Relaxed structures from a DFT study of self-trapped holes (a peroxide at charge +2) in amorphous In-Ga-Zn oxide (In:Ga:Zn = 1:1:2)

They can include metastable forms and reference structures, such as a clean host or a free molecule. Learned potentials proposed many of the starting structures, and made any amorphous part.

A periodic cell (Ga18In18O90Zn36, charge +2), relaxed in r2SCAN:
162
Lattice="12.801 0 0 0 12.801 0 0 0 12.801" pbc="T T T"
O 1.978 3.67 0.131
O 10.529 6.295 0.199
In 4.206 8.604 0.157
O 3.618 0.37 0.277
Zn 1.448 7.334 0.274
O 8.542 11.592 0.441
O 8.766 2.097 0.529
Zn 3.498 4.788 0.623
O 10.299 8.957 0.641
O 6.108 2.459 0.665
O 2.239 9.194 0.763
O 5.538 10.306 0.78
Zn 0.575 2.577 0.926
O 7.536 4.947 0.953
O 10.997 0.27 1.197
Zn 5.153 0.94 1.339
Zn 11.803 5.299 1.257
O 0.221 11.034 1.283
O 11.796 3.477 1.466
Ga 7.593 3.201 1.573
O 0.472 6.478 1.644
Zn 9.625 7.405 1.731
Zn 11.429 9.967 1.714
O 7.706 7.774 1.772
Ga 2.641 0.487 1.865
O 0.902 0.938 1.895
In 10.386 2.097 1.96
O 4.913 7.892 2.055
O 4.683 4.748 2.169
In 6.288 6.17 2.278
Zn 6.39 9.464 2.309
Zn 8.97 11.709 2.339
Ga 12.358 12.543 2.479
O 3.708 1.836 2.555
O 3.033 11.611 2.581
In 1.613 10.07 2.698
O 8.973 3.334 2.836
O 5.695 12.694 2.936
O 10.75 6.391 2.968
O 12.511 8.936 3.083
O 10.769 11.347 3.138
Ga 12.514 7.075 3.201
O 7.833 10.393 3.172
Ga 4.456 3.299 3.291
O 8.478 0.483 3.496
O 11.495 1.203 3.659
O 6.254 2.735 3.8
Ga 4.249 8.338 3.757
Ga 4.434 11.587 3.795
O 7.579 5.556 3.943
Ga 6.745 0.909 4.045
O 5.209 9.912 3.994
O 0.528 11.613 3.982
In 9.715 4.848 4.075
O 2.502 8.717 4.141
O 4.98 6.856 4.504
O 11.693 4.021 4.627
In 11.817 10.209 4.677
In 10.095 0.142 4.794
Ga 12.364 2.34 4.848
O 3.605 3.901 4.846
O 0.458 6.543 4.772
Ga 8.099 9.856 4.813
O 9.886 9.231 4.899
O 1.315 1.781 5.062
Zn 7.034 3.954 5.158
Zn 6.719 6.672 5.275
O 3.498 12.16 5.291
Zn 1.603 12.585 5.329
Zn 4.276 5.495 5.715
O 6.192 0.438 5.797
O 8.835 3.707 5.828
O 10.169 6.216 5.811
O 7.605 8.268 5.791
Ga 2.448 2.947 5.914
In 1.68 7.8 5.908
Ga 9.457 7.841 5.992
O 11.007 11.557 6.088
In 12.322 5.32 6.171
O 0.138 9.235 6.152
O 8.99 0.652 6.449
O 11.571 1.748 6.436
O 6.134 5.244 6.548
O 7.852 10.741 6.504
Zn 4.379 0.373 6.6
O 3.08 6.511 6.846
O 1.224 3.971 6.932
Ga 7.478 12.586 6.901
Zn 9.75 2.378 6.955
O 3.631 2.111 7.087
Zn 9.4 4.988 7.169
Zn 9.759 10.574 7.271
O 1.013 12.255 7.312
Zn 6.727 9.277 7.396
Zn 11.839 12.788 7.444
Zn 11.835 8.281 7.502
O 0.331 6.811 7.604
O 9.945 8.565 7.641
Zn 0.934 10.401 7.55
O 11.207 4.4 7.721
Zn 12.595 2.843 7.93
Zn 1.962 5.333 8.194
O 2.228 9.085 8.189
Zn 6.601 6.053 8.28
Zn 3.76 7.649 8.298
O 5.023 9.236 8.311
O 3.874 12.409 8.482
O 8.459 5.521 8.708
O 10.425 11.632 8.745
O 7.45 12.565 8.707
O 7.352 8.02 8.762
O 9.501 2.22 8.901
O 12.478 9.589 8.924
O 12.351 1.123 8.997
In 3.844 2.457 9.073
Zn 1.237 0.126 9.23
Zn 9.233 0.291 9.286
In 3.449 10.394 9.318
Zn 8.593 3.745 9.636
Zn 11.459 5.127 9.587
O 5.136 6.429 9.6
O 2.406 6.729 9.601
In 9.255 7.536 9.551
In 0.677 7.839 9.645
O 2.909 4.218 9.686
O 0.006 3.757 9.757
O 4.567 12.242 9.843
O 11.355 6.974 9.942
Ga 11.25 10.507 9.947
Zn 6.268 0.396 10.011
O 2.405 1.421 10.169
O 5.507 2.157 10.219
In 5.947 8.564 10.255
In 11.191 2.265 10.436
O 10.101 9.234 10.643
O 1.946 11.422 10.558
Ga 3.617 5.748 10.7
O 10.212 4.106 10.827
In 1.455 3.091 11.048
O 4.17 9.406 10.989
O 7.374 4.073 11.107
O 9.901 0.568 11.153
Zn 3.209 0.009 11.322
Zn 6.366 5.805 11.295
O 8.279 6.813 11.308
O 7.417 9.73 11.5
O 11.989 11.202 11.456
Ga 5.891 3.121 11.749
O 0.352 8.335 11.687
O 6.834 0.039 11.833
O 4.75 4.581 11.796
O 12.666 1.79 11.897
Zn 11.203 7.809 11.891
O 5.798 7.465 12.12
Zn 11.723 0.107 12.247
Zn 9.337 10.099 12.181
In 0.991 10.352 12.177
In 9.04 5.062 12.253
Ga 8.576 0.532 12.425
O 3.078 6.528 12.387
Ga 6.728 11.119 12.532
Zn 7.562 8.048 12.686

A periodic cell (Ga18In18O90Zn36, charge +2), relaxed in HSE06:
162
Lattice="12.801 0 0 0 12.801 0 0 0 12.801" pbc="T T T"
O 1.981 3.662 0.11
O 10.534 6.289 0.175
In 4.222 8.612 0.164
O 3.626 0.381 0.296
Zn 1.462 7.34 0.27
O 8.81 2.076 0.51
O 8.548 11.59 0.451
O 6.15 2.455 0.645
Zn 3.505 4.777 0.618
O 10.307 8.95 0.641
O 2.253 9.2 0.756
O 5.562 10.296 0.78
Zn 0.585 2.573 0.921
O 7.574 4.952 0.928
O 11.021 0.275 1.2
Zn 11.803 5.293 1.237
O 0.222 11.018 1.284
Zn 5.147 0.981 1.363
Ga 7.651 3.202 1.499
O 11.812 3.475 1.477
O 0.454 6.493 1.626
Zn 9.623 7.388 1.708
Zn 11.418 9.969 1.731
O 7.701 7.747 1.763
Ga 2.646 0.494 1.875
O 0.907 0.932 1.895
In 10.413 2.098 1.95
O 4.919 7.873 2.047
O 4.702 4.733 2.173
In 6.301 6.147 2.263
Zn 6.381 9.456 2.321
Zn 8.933 11.7 2.363
Ga 12.362 12.538 2.478
O 3.697 1.864 2.555
O 3.013 11.616 2.592
In 1.606 10.07 2.685
O 8.973 3.312 2.817
O 10.732 6.367 2.954
O 5.669 12.711 2.961
O 12.499 8.931 3.096
O 10.757 11.344 3.14
Ga 12.484 7.071 3.179
O 7.828 10.36 3.196
Ga 4.454 3.306 3.326
O 8.445 0.454 3.537
O 11.483 1.198 3.666
Ga 4.238 8.329 3.734
Ga 4.415 11.589 3.8
O 6.2 2.715 3.909
O 7.569 5.54 3.934
O 5.171 9.909 3.977
O 0.52 11.606 3.975
Ga 6.719 0.905 4.086
In 9.698 4.828 4.068
O 2.486 8.696 4.102
O 4.967 6.866 4.504
O 11.671 4.008 4.634
O 0.426 6.516 4.742
In 11.823 10.213 4.679
In 10.088 0.132 4.786
Ga 8.113 9.849 4.836
Ga 12.353 2.333 4.851
O 3.578 3.92 4.86
O 9.896 9.236 4.926
O 1.304 1.787 5.075
Zn 7.02 3.956 5.192
Zn 6.711 6.675 5.248
O 3.49 12.168 5.295
Zn 1.597 12.586 5.329
Zn 4.264 5.517 5.721
O 6.187 0.41 5.834
O 8.831 3.708 5.832
O 10.16 6.215 5.789
In 1.648 7.766 5.836
O 7.611 8.258 5.793
Ga 2.439 2.95 5.926
Ga 9.457 7.835 5.996
O 0.162 9.227 6.142
O 11.012 11.559 6.073
In 12.311 5.308 6.158
O 8.996 0.636 6.443
O 11.57 1.75 6.439
O 6.123 5.269 6.55
O 7.857 10.731 6.517
Zn 4.368 0.373 6.615
O 3.057 6.557 6.826
Zn 9.743 2.365 6.947
O 1.216 3.98 6.929
Ga 7.489 12.575 6.913
O 3.617 2.117 7.108
Zn 9.412 4.994 7.159
Zn 9.779 10.569 7.265
O 1.009 12.239 7.322
Zn 6.722 9.274 7.407
Zn 11.848 12.793 7.441
Zn 11.847 8.274 7.504
O 0.333 6.806 7.579
O 9.953 8.552 7.637
Zn 0.946 10.382 7.556
O 11.213 4.415 7.716
Zn 12.587 2.854 7.932
Zn 1.94 5.356 8.186
Zn 6.604 6.058 8.283
Zn 3.722 7.683 8.291
O 2.217 9.116 8.309
O 5.017 9.236 8.331
O 3.872 12.376 8.508
O 8.466 5.528 8.695
O 10.44 11.629 8.738
O 7.464 12.577 8.713
O 7.357 8.029 8.774
O 9.512 2.224 8.898
O 12.464 9.583 8.915
O 12.359 1.136 8.998
In 3.845 2.487 9.082
Zn 1.25 0.14 9.224
Zn 9.251 0.292 9.281
In 3.464 10.402 9.38
In 9.261 7.551 9.548
Zn 8.601 3.753 9.626
Zn 11.46 5.135 9.585
O 5.138 6.426 9.607
O 2.395 6.726 9.599
In 0.696 7.868 9.644
O 2.905 4.228 9.684
O 0.003 3.763 9.763
O 4.551 12.284 9.832
O 11.359 6.985 9.929
Ga 11.254 10.508 9.946
Zn 6.269 0.402 10.009
O 2.411 1.443 10.164
O 5.511 2.171 10.204
In 5.952 8.55 10.258
In 11.196 2.27 10.429
O 10.103 9.242 10.637
O 1.961 11.432 10.604
Ga 3.614 5.752 10.695
O 10.215 4.103 10.821
In 1.446 3.097 11.04
O 4.221 9.428 11.018
O 9.916 0.568 11.146
O 7.379 4.077 11.098
Zn 3.199 0.041 11.34
Zn 6.356 5.8 11.286
O 8.278 6.824 11.288
O 12.003 11.203 11.447
O 7.426 9.719 11.509
Ga 5.899 3.126 11.735
O 0.367 8.347 11.676
O 6.863 0.019 11.816
O 4.751 4.572 11.789
O 12.663 1.801 11.883
Zn 11.215 7.815 11.88
O 5.79 7.459 12.112
Zn 11.729 0.112 12.24
In 9.047 5.091 12.21
Zn 9.34 10.086 12.187
In 0.989 10.352 12.184
Ga 8.595 0.513 12.415
O 3.083 6.52 12.38
Ga 6.742 11.111 12.527
Zn 7.546 8.037 12.682

A periodic cell (Ga18In18O90Zn36), relaxed in r2SCAN:
162
Lattice="12.801 0 0 0 12.801 0 0 0 12.801" pbc="T T T"
O 2.027 3.587 0.11
O 10.453 6.303 0.092
In 4.062 8.62 0.093
Zn 1.406 7.287 0.312
O 3.605 0.296 0.378
O 8.777 2.071 0.476
O 8.626 11.625 0.459
Zn 3.506 4.788 0.561
O 6.088 2.447 0.66
O 10.322 8.944 0.689
O 5.469 10.246 0.668
Zn 0.557 2.541 0.872
O 7.53 4.922 0.95
O 2.185 9.08 0.975
O 11.076 0.264 1.193
Zn 11.678 5.271 1.17
O 0.27 11.038 1.334
Zn 5.168 0.926 1.372
O 11.767 3.45 1.389
Ga 7.609 3.163 1.505
O 0.378 6.394 1.598
Zn 9.551 7.401 1.652
O 7.619 7.73 1.709
Zn 11.465 9.966 1.726
O 0.907 0.959 1.939
In 10.38 2.057 1.928
O 4.851 7.821 1.932
Ga 2.634 0.48 1.975
O 4.659 4.709 2.139
Zn 6.356 9.538 2.221
In 6.248 6.131 2.293
Zn 8.96 11.675 2.326
Ga 12.372 12.528 2.504
O 3.724 1.814 2.607
O 3.014 11.597 2.645
O 8.946 3.263 2.816
In 1.602 10.044 2.791
O 10.662 6.347 2.889
O 5.684 12.652 2.952
Ga 12.423 7.038 3.131
O 12.495 8.901 3.113
O 7.855 10.307 3.147
O 10.777 11.331 3.171
Ga 4.446 3.298 3.312
O 8.452 0.43 3.511
Ga 4.242 8.28 3.646
O 11.474 1.174 3.652
Ga 4.428 11.559 3.839
O 6.203 2.686 3.869
O 7.581 5.499 3.912
O 5.185 9.864 3.904
In 9.676 4.802 4.04
O 0.53 11.605 4.036
Ga 6.728 0.862 4.083
O 2.522 8.645 4.133
O 5.072 6.821 4.37
O 11.652 3.963 4.571
O 0.404 6.449 4.653
In 11.85 10.173 4.741
In 10.082 0.098 4.792
Ga 12.36 2.3 4.828
O 3.549 3.959 4.811
Ga 8.193 9.795 4.784
O 9.956 9.162 4.866
O 1.317 1.762 5.035
Zn 7.012 3.913 5.159
Zn 6.785 6.66 5.238
O 3.5 12.115 5.337
Zn 1.613 12.574 5.394
Zn 4.272 5.546 5.654
O 6.187 0.325 5.803
O 8.814 3.67 5.815
O 10.157 6.165 5.779
In 1.56 7.721 5.81
O 7.7 8.218 5.783
Ga 2.443 2.945 5.893
In 12.273 5.264 6.106
Ga 9.592 7.835 6.052
O 10.996 11.533 6.112
O 0.182 9.215 6.207
O 8.981 0.641 6.438
O 11.568 1.717 6.412
O 6.118 5.238 6.471
O 7.939 10.701 6.468
Zn 4.372 0.25 6.73
O 3.11 6.628 6.75
O 1.201 3.946 6.899
Ga 7.495 12.536 6.919
O 3.644 2.112 7.009
Zn 9.754 2.355 6.962
Zn 9.356 4.971 7.147
Zn 6.766 9.265 7.297
Zn 9.836 10.507 7.338
O 0.999 12.255 7.354
Zn 11.823 12.77 7.445
O 0.373 6.655 7.461
Zn 0.928 10.369 7.553
O 11.151 4.336 7.678
O 10.067 8.541 7.683
Zn 12.585 2.847 7.909
Zn 1.891 5.419 8.129
Zn 6.567 5.988 8.222
Zn 3.805 7.795 8.165
Zn 11.912 7.917 8.159
O 5.083 9.288 8.261
O 2.439 9.409 8.338
O 4.321 12.686 8.643
O 8.398 5.474 8.681
O 7.379 8.056 8.71
O 7.453 12.503 8.722
O 10.489 11.578 8.809
O 9.474 2.164 8.9
O 12.284 1.157 8.972
In 3.852 2.328 9.013
O 12.629 9.525 9.073
Zn 1.117 0.171 9.284
Zn 9.203 0.224 9.335
In 3.602 10.812 9.443
Zn 11.377 5.109 9.539
O 5.144 6.316 9.473
O 2.504 6.777 9.462
Zn 8.548 3.682 9.601
O 2.905 4.21 9.604
In 9.169 7.547 9.592
O 12.741 3.787 9.737
O 11.161 6.94 9.817
Zn 5.949 0.061 9.896
In 1.445 8.419 10.011
Ga 11.336 10.464 10.025
O 2.3 1.544 10.133
In 6.079 8.91 10.128
O 5.337 1.954 10.367
In 11.159 2.254 10.449
Ga 3.635 5.721 10.578
O 5.375 10.917 10.586
O 1.966 11.749 10.595
O 10.135 9.231 10.706
O 10.156 4.085 10.807
In 1.435 3.248 10.994
O 7.318 4.033 11.042
Zn 6.296 5.882 11.099
O 9.94 0.54 11.16
O 2.96 9.392 11.162
O 8.105 6.786 11.299
Zn 2.905 0.392 11.523
O 12.15 11.188 11.482
O 7.537 9.693 11.574
Ga 5.859 3.083 11.715
O 6.854 0.054 11.762
O 4.785 4.621 11.76
O 5.593 7.71 11.777
Zn 11.219 7.824 11.838
O 0.314 8.34 11.791
O 12.695 1.782 11.855
Zn 11.744 0.079 12.232
In 8.945 5.052 12.191
Ga 6.423 11.102 12.184
O 2.988 6.459 12.29
Zn 9.335 10.114 12.274
In 1.183 10.376 12.26
Ga 8.55 0.473 12.398
Zn 7.349 8.049 12.662

A periodic cell (Ga18In18O90Zn36, charge +1, net moment 1 μB), relaxed in HSE06:
162
Lattice="12.801 0 0 0 12.801 0 0 0 12.801" pbc="T T T"
O 1.955 3.627 0.112
O 10.511 6.312 0.085
In 4.109 8.565 0.11
Zn 1.408 7.327 0.283
O 3.586 0.485 0.355
O 8.8 2.048 0.532
O 8.724 11.581 0.459
Zn 3.473 4.756 0.573
O 10.299 8.963 0.609
O 5.447 10.239 0.613
O 6.112 2.466 0.659
O 2.205 9.208 0.792
Zn 0.523 2.567 0.907
O 7.555 4.958 0.917
O 11.063 0.306 1.249
Zn 11.723 5.285 1.178
Zn 5.146 0.985 1.391
O 11.742 3.472 1.442
O 0.189 11.049 1.353
Ga 7.638 3.2 1.469
O 0.381 6.469 1.581
Zn 9.568 7.412 1.616
O 7.639 7.776 1.688
Zn 11.351 9.991 1.753
Ga 2.619 0.549 1.929
O 0.887 0.985 1.966
In 10.37 2.086 1.997
O 4.854 7.846 1.966
O 4.672 4.741 2.141
Zn 6.338 9.564 2.206
In 6.268 6.17 2.261
Zn 8.909 11.665 2.343
Ga 12.363 12.562 2.534
O 2.986 11.633 2.56
O 3.712 1.839 2.66
In 1.588 10.079 2.726
O 8.925 3.311 2.825
O 10.653 6.371 2.887
O 5.694 12.686 2.937
Ga 12.402 7.072 3.117
O 12.469 8.932 3.085
O 7.818 10.313 3.197
O 10.746 11.339 3.197
Ga 4.45 3.333 3.317
O 8.463 0.444 3.51
O 11.46 1.187 3.709
Ga 4.225 8.317 3.656
Ga 4.397 11.599 3.751
O 6.189 2.711 3.897
O 7.563 5.539 3.906
O 5.134 9.914 3.863
Ga 6.746 0.906 4.044
In 9.663 4.837 4.047
O 2.476 8.661 4.043
O 0.53 11.62 4.015
O 5.053 6.888 4.41
O 11.627 3.975 4.605
O 0.372 6.452 4.628
In 11.863 10.195 4.725
In 10.078 0.065 4.785
O 3.553 3.971 4.828
Ga 8.171 9.794 4.825
Ga 12.344 2.32 4.874
O 9.952 9.225 4.95
O 1.301 1.788 5.077
Zn 7.017 3.949 5.168
Zn 6.77 6.691 5.24
O 3.494 12.19 5.248
Zn 1.598 12.589 5.395
Zn 4.265 5.579 5.638
In 1.519 7.736 5.739
O 6.252 0.404 5.785
O 8.816 3.688 5.827
O 10.145 6.183 5.781
O 7.708 8.229 5.822
Ga 2.426 2.985 5.897
In 12.257 5.284 6.108
Ga 9.596 7.847 6.077
O 11.058 11.566 6.11
O 0.205 9.248 6.158
O 9.022 0.617 6.447
Zn 4.431 0.452 6.475
O 11.6 1.767 6.484
O 6.098 5.265 6.483
O 7.928 10.717 6.509
O 3.07 6.681 6.687
O 1.211 3.98 6.916
Ga 7.517 12.553 6.91
O 3.635 2.154 7.046
Zn 9.751 2.354 6.954
Zn 9.391 4.971 7.164
Zn 9.889 10.507 7.293
O 0.347 6.689 7.428
Zn 6.848 9.282 7.42
O 1.046 12.244 7.394
Zn 11.879 0.005 7.461
Zn 0.88 10.362 7.552
O 11.186 4.386 7.718
O 10.06 8.532 7.718
Zn 12.599 2.865 7.949
Zn 3.722 7.865 8.047
Zn 1.829 5.468 8.129
Zn 6.582 5.956 8.238
Zn 11.914 7.892 8.254
O 5.115 9.301 8.331
O 2.432 9.416 8.283
O 4.215 12.557 8.338
O 8.409 5.431 8.699
O 7.309 7.937 8.725
O 7.418 12.563 8.713
O 10.478 11.578 8.789
O 9.496 2.162 8.9
O 12.357 1.125 9.032
In 3.804 2.458 9.036
O 12.652 9.517 9.107
Zn 9.231 0.229 9.321
Zn 1.161 0.082 9.38
O 2.517 6.779 9.431
In 3.729 10.679 9.356
Zn 8.567 3.672 9.632
Zn 11.421 5.091 9.598
O 5.198 6.31 9.605
In 9.138 7.528 9.578
O 2.849 4.207 9.654
O 12.778 3.739 9.79
O 11.135 6.93 9.866
Zn 6.154 0.3 10.014
In 1.614 8.503 10.035
Ga 11.31 10.458 9.995
O 2.46 1.368 10.184
O 5.411 2.068 10.228
In 5.807 8.409 10.174
In 11.177 2.245 10.444
Ga 3.604 5.717 10.605
O 2.003 11.445 10.626
O 10.068 9.251 10.662
O 4.928 11.698 10.747
O 10.175 4.064 10.831
O 3.672 9.044 10.813
In 1.455 3.048 11.033
O 7.344 4.002 11.101
O 9.931 0.569 11.162
Zn 6.324 5.743 11.289
O 8.154 6.808 11.308
O 7.242 9.715 11.355
O 12.062 11.25 11.445
Zn 3.313 12.798 11.405
Ga 5.856 3.062 11.724
O 0.39 8.42 11.716
O 6.935 0.06 11.83
O 4.715 4.531 11.762
Zn 11.219 7.851 11.798
O 12.675 1.772 11.881
O 5.668 7.456 12.044
Ga 6.231 11.144 12.055
In 9.006 5.089 12.186
Zn 9.205 10.097 12.177
Zn 11.667 0.115 12.271
O 2.981 6.473 12.29
In 0.986 10.462 12.3
Ga 8.617 0.447 12.465
Zn 7.394 8.114 12.63
